Relaxed structures: P4mm BaTiO3(100) on Fd-3m Si(110)

4 cells of BaTiO3(100) on 3 of Si(110), with [010] along [1-10]; the film is strained by +0.9% and −3.4% in the plane and +2.8% along its normal. The learned potential PET-MAD placed the film on the substrate, for up to three pairs of terminations. DFT then relaxed up to 6 Å on each side of the interface, with the rest of the substrate held and the rest of the film rigid, and the same atoms of each slab alone.

The interface (20 Ba, 6 H, 60 O, 72 Si and 20 Ti atoms), relaxed in r2SCAN+rVV10:
178
Lattice="3.8403 0 0 0 16.293 0 0 0 56" pbc="T T F"
H 0.008 2.223 6.593
H 1.932 4.58 6.593
H 0.008 7.654 6.593
H 1.932 10.011 6.593
H 0.008 13.085 6.593
H 1.932 15.443 6.593
Si 1.927 0.02 7.808
Si 0.008 1.355 7.809
Si 1.927 5.451 7.808
Si 0.008 6.786 7.809
Si 1.927 10.882 7.808
Si 0.008 12.217 7.809
Si 0.006 2.723 9.709
Si 1.927 4.077 9.707
Si 0.006 8.154 9.709
Si 1.927 9.508 9.707
Si 0.006 13.585 9.709
Si 1.927 14.939 9.707
Si 1.922 0.004 11.623
Si 0.004 1.359 11.621
Si 1.922 5.435 11.623
Si 0.004 6.79 11.621
Si 1.922 10.866 11.623
Si 0.004 12.221 11.621
Si 0 2.716 13.536
Si 1.92 4.073 13.536
Si 0 8.146 13.536
Si 1.92 9.504 13.536
Si 0 13.578 13.536
Si 1.92 14.935 13.536
Si 1.92 0 15.456
Si 0 1.358 15.456
Si 1.92 5.431 15.456
Si 0 6.789 15.456
Si 1.92 10.862 15.456
Si 0 12.22 15.456
Si 0 2.716 17.376
Si 1.92 4.073 17.376
Si 0 8.146 17.376
Si 1.92 9.504 17.376
Si 0 13.578 17.376
Si 1.92 14.935 17.376
Si 1.92 0 19.296
Si 0 1.358 19.296
Si 1.92 5.431 19.296
Si 0 6.789 19.296
Si 1.92 10.862 19.296
Si 0 12.22 19.296
Si 0 2.716 21.216
Si 1.92 4.073 21.216
Si 0 8.146 21.216
Si 1.92 9.504 21.216
Si 0 13.578 21.216
Si 1.92 14.935 21.216
Si 1.92 0 23.137
Si 0 1.358 23.137
Si 1.92 5.431 23.137
Si 0 6.789 23.137
Si 1.92 10.862 23.137
Si 0 12.22 23.137
Si 3.838 8.204 24.993
Si 1.917 9.524 25.039
Si 3.839 2.68 25.098
Si 1.919 4.065 25.073
Si 3.837 13.562 25.07
Si 1.918 14.915 25.081
Si 1.92 5.637 26.835
Si 3.839 6.949 26.928
Si 3.83 12.126 26.945
Si 3.837 1.291 27.027
Si 1.909 10.777 27.029
Si 1.916 16.213 27.053
Si 1.948 3.938 28.321
Si 0.029 2.807 28.784
Si 1.905 14.69 28.879
Si 3.832 8.035 29.014
Si 1.909 9.416 28.969
Si 3.825 13.328 28.958
O 1.902 10.467 30.36
O 3.824 12.573 30.42
O 1.899 15.29 30.514
Ti 3.818 10.668 31.093
Ti 3.817 15.529 31.086
O 3.817 0.921 31.341
Ti 3.726 3.06 31.392
O 3.814 4.926 31.387
Ti 3.729 6.826 31.371
O 1.91 6.908 31.422
O 1.91 2.887 31.477
O 3.818 8.916 31.47
O 3.814 11.175 32.81
O 3.815 14.967 32.777
Ba 1.893 13.078 33.237
Ba 1.886 0.943 33.366
O 3.821 2.874 33.415
Ba 1.87 4.916 33.372
O 3.819 6.96 33.431
Ba 1.885 8.904 33.37
O 1.89 11.148 35.204
O 1.89 15.103 35.189
O 3.809 0.806 35.343
O 3.809 9.169 35.328
O 3.81 13.131 35.275
Ti 3.806 2.835 35.391
O 1.891 2.865 35.382
O 3.807 4.955 35.39
Ti 3.804 6.839 35.381
O 1.89 7.022 35.393
Ti 3.81 11.015 35.483
Ti 3.81 15.085 35.485
Ba 1.89 0.81 37.37
O 3.81 2.908 37.368
Ba 1.89 4.883 37.37
O 3.81 6.981 37.368
Ba 1.89 8.956 37.37
O 3.81 11.054 37.368
Ba 1.89 13.029 37.37
O 3.81 15.128 37.368
O 3.809 0.961 39.413
Ti 3.81 2.773 39.415
O 1.889 2.97 39.413
O 3.809 5.034 39.413
Ti 3.81 6.846 39.415
O 1.889 7.043 39.413
O 3.809 9.107 39.413
Ti 3.81 10.919 39.415
O 1.889 11.117 39.413
O 3.809 13.18 39.413
Ti 3.81 14.993 39.415
O 1.889 15.19 39.413
Ba 1.89 0.81 41.457
O 3.81 2.908 41.456
Ba 1.89 4.883 41.457
O 3.81 6.981 41.456
Ba 1.89 8.956 41.457
O 3.81 11.054 41.456
Ba 1.89 13.029 41.457
O 3.81 15.128 41.456
O 3.809 0.961 43.501
Ti 3.81 2.773 43.503
O 1.889 2.97 43.5
O 3.809 5.034 43.501
Ti 3.81 6.846 43.503
O 1.889 7.043 43.5
O 3.809 9.107 43.501
Ti 3.81 10.919 43.503
O 1.889 11.117 43.5
O 3.809 13.18 43.501
Ti 3.81 14.993 43.503
O 1.889 15.19 43.5
Ba 1.89 0.812 45.486
O 3.81 2.907 45.491
Ba 1.89 4.885 45.486
O 3.81 6.98 45.491
Ba 1.89 8.958 45.486
O 3.81 11.053 45.491
Ba 1.89 13.031 45.486
O 3.81 15.127 45.491
O 1.889 2.942 47.526
O 1.889 7.015 47.526
O 1.889 11.089 47.526
O 1.889 15.162 47.526
O 3.809 0.915 47.562
Ti 3.809 2.8 47.559
O 3.809 4.989 47.562
Ti 3.809 6.873 47.559
O 3.809 9.062 47.562
Ti 3.809 10.946 47.559
O 3.809 13.135 47.562
Ti 3.809 15.02 47.559
Ba 1.892 0.805 49.447
Ba 1.892 4.878 49.447
Ba 1.892 8.951 49.447
Ba 1.892 13.024 49.447
O 3.808 2.912 49.47
O 3.808 6.985 49.47
O 3.808 11.058 49.47
O 3.808 15.131 49.47

The strained slab of P4mm BaTiO3(100) alone (20 Ba, 60 O and 20 Ti atoms), relaxed in r2SCAN+rVV10:
100
Lattice="3.8403 0 0 0 16.293 0 0 0 32" pbc="T T F"
O 1.888 3.004 6.923
O 1.888 7.077 6.921
O 1.888 11.151 6.92
O 1.886 15.225 6.922
O 3.807 1.01 7.004
O 3.807 5.082 7.004
O 3.808 9.156 7.003
O 3.808 13.231 7.004
Ti 3.804 2.78 7.087
Ti 3.805 6.852 7.087
Ti 3.805 10.926 7.085
Ti 3.808 15.001 7.087
Ba 1.886 0.821 8.903
Ba 1.886 4.894 8.904
Ba 1.886 8.967 8.902
Ba 1.887 13.039 8.903
O 3.806 2.916 8.979
O 3.806 6.989 8.977
O 3.807 11.062 8.977
O 3.807 15.136 8.979
O 3.806 0.951 11
Ti 3.807 2.776 11.011
O 1.885 2.96 10.992
O 3.806 5.024 11
Ti 3.803 6.849 11.01
O 1.888 7.033 10.992
O 3.806 9.097 11
Ti 3.806 10.922 11.01
O 1.886 11.106 10.992
O 3.806 13.17 10.999
Ti 3.806 14.996 11.009
O 1.886 15.179 10.992
Ba 1.886 0.811 12.995
O 3.806 2.909 12.993
Ba 1.886 4.884 12.995
O 3.806 6.982 12.993
Ba 1.886 8.957 12.995
O 3.806 11.055 12.993
Ba 1.886 13.03 12.995
O 3.806 15.129 12.993
O 3.805 0.961 15.038
Ti 3.806 2.774 15.04
O 1.885 2.971 15.038
O 3.805 5.035 15.038
Ti 3.806 6.847 15.04
O 1.885 7.044 15.038
O 3.805 9.108 15.038
Ti 3.806 10.92 15.04
O 1.885 11.118 15.038
O 3.805 13.181 15.038
Ti 3.806 14.994 15.04
O 1.885 15.191 15.038
Ba 1.886 0.811 17.082
O 3.806 2.909 17.081
Ba 1.886 4.884 17.082
O 3.806 6.982 17.081
Ba 1.886 8.957 17.082
O 3.806 11.055 17.081
Ba 1.886 13.03 17.082
O 3.806 15.129 17.081
O 3.805 0.961 19.126
Ti 3.806 2.774 19.128
O 1.885 2.971 19.125
O 3.805 5.035 19.126
Ti 3.806 6.847 19.128
O 1.885 7.044 19.125
O 3.805 9.108 19.126
Ti 3.806 10.92 19.128
O 1.885 11.118 19.125
O 3.805 13.181 19.126
Ti 3.806 14.994 19.128
O 1.885 15.191 19.125
Ba 1.886 0.813 21.111
O 3.806 2.908 21.116
Ba 1.886 4.886 21.111
O 3.806 6.981 21.116
Ba 1.886 8.959 21.111
O 3.806 11.054 21.116
Ba 1.886 13.032 21.111
O 3.806 15.128 21.116
O 3.805 0.916 23.187
Ti 3.805 2.801 23.184
O 1.885 2.943 23.151
O 3.805 4.99 23.187
Ti 3.805 6.874 23.184
O 1.885 7.016 23.151
O 3.805 9.063 23.187
Ti 3.805 10.947 23.184
O 1.885 11.089 23.151
O 3.805 13.136 23.187
Ti 3.805 15.02 23.184
O 1.885 15.163 23.151
Ba 1.888 0.805 25.072
O 3.804 2.912 25.095
Ba 1.888 4.879 25.072
O 3.804 6.986 25.095
Ba 1.888 8.952 25.072
O 3.804 11.059 25.095
Ba 1.888 13.025 25.072
O 3.804 15.132 25.095

The interface (20 Ba, 6 H, 60 O, 72 Si and 20 Ti atoms), relaxed in r2SCAN+rVV10:
178
Lattice="3.8403 0 0 0 16.293 0 0 0 57.6" pbc="T T F"
H 0.008 2.223 6.905
H 1.932 4.58 6.904
H 0.008 7.654 6.905
H 1.932 10.011 6.904
H 0.008 13.085 6.905
H 1.932 15.443 6.904
Si 1.927 0.02 8.12
Si 0.008 1.355 8.121
Si 1.927 5.451 8.12
Si 0.008 6.786 8.121
Si 1.927 10.882 8.12
Si 0.008 12.217 8.121
Si 0.006 2.723 10.021
Si 1.927 4.077 10.019
Si 0.006 8.154 10.021
Si 1.927 9.508 10.019
Si 0.006 13.585 10.021
Si 1.927 14.939 10.019
Si 1.922 0.004 11.934
Si 0.004 1.359 11.933
Si 1.922 5.435 11.934
Si 0.004 6.79 11.933
Si 1.922 10.866 11.934
Si 0.004 12.221 11.933
Si 0 2.716 13.848
Si 1.92 4.073 13.848
Si 0 8.146 13.848
Si 1.92 9.504 13.848
Si 0 13.578 13.848
Si 1.92 14.935 13.848
Si 1.92 0 15.768
Si 0 1.358 15.768
Si 1.92 5.431 15.768
Si 0 6.789 15.768
Si 1.92 10.862 15.768
Si 0 12.22 15.768
Si 0 2.716 17.688
Si 1.92 4.073 17.688
Si 0 8.146 17.688
Si 1.92 9.504 17.688
Si 0 13.578 17.688
Si 1.92 14.935 17.688
Si 1.92 0 19.608
Si 0 1.358 19.608
Si 1.92 5.431 19.608
Si 0 6.789 19.608
Si 1.92 10.862 19.608
Si 0 12.22 19.608
Si 0 2.716 21.528
Si 1.92 4.073 21.528
Si 0 8.146 21.528
Si 1.92 9.504 21.528
Si 0 13.578 21.528
Si 1.92 14.935 21.528
Si 1.92 0 23.448
Si 0 1.358 23.448
Si 1.92 5.431 23.448
Si 0 6.789 23.448
Si 1.92 10.862 23.448
Si 0 12.22 23.448
Si 0.005 2.697 25.436
Si 1.925 4.06 25.362
Si 0.003 8.127 25.372
Si 1.923 9.498 25.382
Si 0.003 13.595 25.378
Si 1.923 14.962 25.363
Si 1.929 -0.001 27.332
Si 1.927 5.387 27.301
Si 0.006 6.762 27.323
Si 1.922 10.869 27.289
Si 0 12.272 27.316
Si 0.008 1.374 27.428
Si 0.005 8.59 28.761
Si 1.94 14.467 28.768
Si 1.935 3.88 29.069
Si 1.925 9.771 29.375
Si 0.021 13.348 29.446
Si 0.017 2.654 29.526
O 0.021 1.895 30.967
Ba 1.96 0.15 32.164
Ba 1.958 12.344 32.152
Ba 1.968 4.42 32.396
Ba 1.966 8.436 32.361
O 0.043 14.488 32.418
O 0.046 6.328 32.484
O 0.043 10.381 32.517
O 1.965 2.2 34.031
O 0.044 0.288 34.214
O 0.046 4.088 34.232
Ti 0.043 14.439 34.219
Ti 0.046 6.482 34.331
Ti 0.044 10.518 34.342
O 0.044 12.456 34.332
O 1.966 6.263 34.422
O 0.045 8.326 34.381
O 1.964 10.39 34.425
O 1.964 14.501 34.366
Ti 0.045 2.213 34.516
O 0.045 2.247 36.332
Ba 1.965 0.076 36.362
Ba 1.966 4.377 36.377
O 0.045 6.309 36.429
Ba 1.965 8.401 36.42
O 0.045 10.438 36.444
Ba 1.965 12.445 36.405
O 0.044 14.531 36.444
O 0.045 0.339 38.41
Ti 0.045 2.151 38.412
O 1.965 2.349 38.41
O 0.045 4.412 38.41
Ti 0.045 6.225 38.412
O 1.965 6.422 38.41
O 0.045 8.485 38.41
Ti 0.045 10.298 38.412
O 1.965 10.495 38.41
O 0.045 12.559 38.41
Ti 0.045 14.371 38.412
O 1.965 14.569 38.41
Ba 1.966 0.188 40.454
O 0.045 2.286 40.452
Ba 1.966 4.261 40.454
O 0.045 6.359 40.452
Ba 1.966 8.335 40.454
O 0.045 10.433 40.452
Ba 1.966 12.408 40.454
O 0.045 14.506 40.452
O 0.045 0.339 42.498
Ti 0.045 2.151 42.5
O 1.965 2.349 42.497
O 0.045 4.412 42.498
Ti 0.045 6.225 42.5
O 1.965 6.422 42.497
O 0.045 8.485 42.498
Ti 0.045 10.298 42.5
O 1.965 10.495 42.497
O 0.045 12.559 42.498
Ti 0.045 14.371 42.5
O 1.965 14.569 42.497
Ba 1.966 0.188 44.541
O 0.045 2.286 44.54
Ba 1.966 4.261 44.541
O 0.045 6.359 44.54
Ba 1.966 8.335 44.541
O 0.045 10.433 44.54
Ba 1.966 12.408 44.541
O 0.045 14.506 44.54
O 0.047 0.334 46.536
Ti 0.039 2.153 46.523
O 1.969 2.344 46.545
O 0.047 4.407 46.536
Ti 0.039 6.226 46.523
O 1.969 6.418 46.545
O 0.047 8.48 46.536
Ti 0.039 10.3 46.523
O 1.969 10.491 46.545
O 0.047 12.553 46.536
Ti 0.039 14.373 46.523
O 1.969 14.564 46.545
Ba 1.966 0.192 48.624
O 0.047 2.293 48.551
Ba 1.966 4.265 48.624
O 0.047 6.367 48.551
Ba 1.966 8.339 48.624
O 0.047 10.44 48.551
Ba 1.966 12.412 48.624
O 0.047 14.513 48.551
Ti 0.043 2.154 50.448
Ti 0.043 6.228 50.448
Ti 0.043 10.301 50.448
Ti 0.043 14.374 50.448
O 0.049 0.386 50.532
O 0.049 4.459 50.532
O 0.049 8.533 50.532
O 0.049 12.606 50.532
O 1.972 2.378 50.625
O 1.972 6.451 50.625
O 1.972 10.524 50.625
O 1.972 14.598 50.625

The strained slab of P4mm BaTiO3(100) alone (20 Ba, 60 O and 20 Ti atoms), relaxed in r2SCAN+rVV10:
100
Lattice="3.8403 0 0 0 16.293 0 0 0 32" pbc="T T F"
Ba 2.003 0.282 6.93
O 0.083 2.384 6.904
Ba 2.003 4.357 6.93
O 0.083 6.457 6.904
Ba 2.003 8.43 6.93
O 0.083 10.53 6.904
Ba 2.002 12.503 6.93
O 0.083 14.603 6.904
O 0.083 0.389 8.822
Ti 0.082 2.276 8.819
O 2.003 2.413 8.848
O 0.083 4.462 8.822
Ti 0.083 6.349 8.82
O 2.003 6.486 8.848
O 0.083 8.535 8.822
Ti 0.082 10.422 8.82
O 2.003 10.559 8.848
O 0.083 12.608 8.822
Ti 0.082 14.495 8.82
O 2.003 14.632 8.848
Ba 2.003 0.288 10.889
O 0.083 2.38 10.879
Ba 2.003 4.361 10.889
O 0.083 6.453 10.879
Ba 2.003 8.434 10.889
O 0.083 10.527 10.879
Ba 2.003 12.508 10.889
O 0.083 14.6 10.879
O 0.082 0.432 12.876
Ti 0.083 2.245 12.878
O 2.003 2.442 12.875
O 0.082 4.506 12.876
Ti 0.083 6.318 12.878
O 2.003 6.515 12.875
O 0.082 8.579 12.876
Ti 0.083 10.391 12.878
O 2.003 10.589 12.875
O 0.082 12.652 12.876
Ti 0.083 14.465 12.878
O 2.003 14.662 12.875
Ba 2.003 0.282 14.92
O 0.083 2.38 14.918
Ba 2.003 4.355 14.92
O 0.083 6.453 14.918
Ba 2.003 8.428 14.92
O 0.083 10.526 14.918
Ba 2.003 12.501 14.92
O 0.083 14.599 14.918
O 0.082 0.432 16.963
Ti 0.083 2.245 16.966
O 2.003 2.442 16.963
O 0.082 4.506 16.963
Ti 0.083 6.318 16.966
O 2.003 6.515 16.963
O 0.082 8.579 16.963
Ti 0.083 10.391 16.966
O 2.003 10.589 16.963
O 0.082 12.652 16.963
Ti 0.083 14.465 16.966
O 2.003 14.662 16.963
Ba 2.003 0.282 19.007
O 0.083 2.38 19.006
Ba 2.003 4.355 19.007
O 0.083 6.453 19.006
Ba 2.003 8.428 19.007
O 0.083 10.526 19.006
Ba 2.003 12.501 19.007
O 0.083 14.599 19.006
O 0.084 0.427 21.002
Ti 0.076 2.247 20.989
O 2.007 2.438 21.011
O 0.084 4.5 21.002
Ti 0.076 6.32 20.989
O 2.007 6.511 21.011
O 0.084 8.573 21.002
Ti 0.076 10.393 20.989
O 2.007 10.584 21.011
O 0.084 12.647 21.002
Ti 0.076 14.466 20.989
O 2.007 14.657 21.011
O 0.085 2.387 23.017
O 0.085 6.46 23.017
O 0.085 10.533 23.017
O 0.085 14.606 23.017
Ba 2.004 0.286 23.09
Ba 2.004 4.359 23.09
Ba 2.004 8.432 23.09
Ba 2.004 12.505 23.09
Ti 0.081 2.248 24.913
Ti 0.081 6.321 24.913
Ti 0.081 10.394 24.913
Ti 0.081 14.467 24.913
O 0.087 0.479 24.997
O 0.087 4.553 24.997
O 0.087 8.626 24.997
O 0.087 12.699 24.997
O 2.01 2.471 25.091
O 2.01 6.544 25.091
O 2.01 10.618 25.091
O 2.01 14.691 25.091
